SrCa2In3Bi6 (C2/m)

This crystal was derived from SrInBi2 (P4/mmm; itself a constructed crystal) by replacing 66.7% of the Sr by Ca in an ordered pattern.

How was it computed?
PBEsol: plane-wave DFT, gave the structure
HSE06: hybrid DFT, relaxed for itself
PET-MAD-S 1.6: machine-learned potential, relaxed for itself

Computing times, on virtual CPUs of a shared AMD EPYC server
Method | k-points | One run
PBEsol | 7×7×5 | 3 min on 1 CPU
r2SCAN | 7×7×5 | 1.7 min on 2 CPUs
HSE06 | 7×7×5 | 1.9 min on 16 CPUs
PET-MAD-S 1.6 | n/a | under 1 s on 1 CPU
One run is the wall time to compute the 12-atom cell from scratch, at fixed geometry with those k-points, plus any analysis of its bands, orbitals and charges, which differs between methods.

HSE06 tends to make a metal's bands too wide and its moments too large, so a GGA is often nearer to measurement. The density of states is a broadened average over interpolated bands, and can be 20% or more from the value at the Fermi level itself. The k-mesh alone changes the proportions of a cell here by 1.1%, so axial ratios and single lattice constants are uncertain by about that much.

What does the calculation predict?
Method | Formation energy (eV/atom) | Volume per atom (Å³) | Bulk modulus (GPa) | Density of states within 0.4 eV of E_F (states/eV per atom)
PBEsol | −0.454 | 28.92 | n/a | 0.45
HSE06 | −0.435 | 30.05 | n/a | 0.39
PET-MAD-S 1.6 | −0.466 | 30.25 | 35 | n/a

It has no band gap in PBEsol. It has none in HSE06 either.

What is known of its stability?
At 0 K, PBEsol finds no imaginary vibration at the zone centre.

Where are the atoms?
The crystal is monoclinic (C2/m). Its primitive cell in POSCAR format:
SrCa2In3Bi6
1.0
4.9538 -0.012 4.7465
-0.012 4.9538 4.7465
-4.9084 -4.9084 4.7126
Ca Sr In Bi
2 1 3 6
Direct
0.9995 0.9995 0.0042
0.6672 0.6672 0.6624
0.3333 0.3333 0.3333
0.1653 0.1653 0.6693
0.5013 0.5013 0.9973
0.8333 0.8333 0.3333
0.9947 0.5016 0.9945
0.3333 0.8333 0.3333
0.672 0.1651 0.6722
0.5016 0.9947 0.9945
0.8333 0.3333 0.3333
0.1651 0.672 0.6722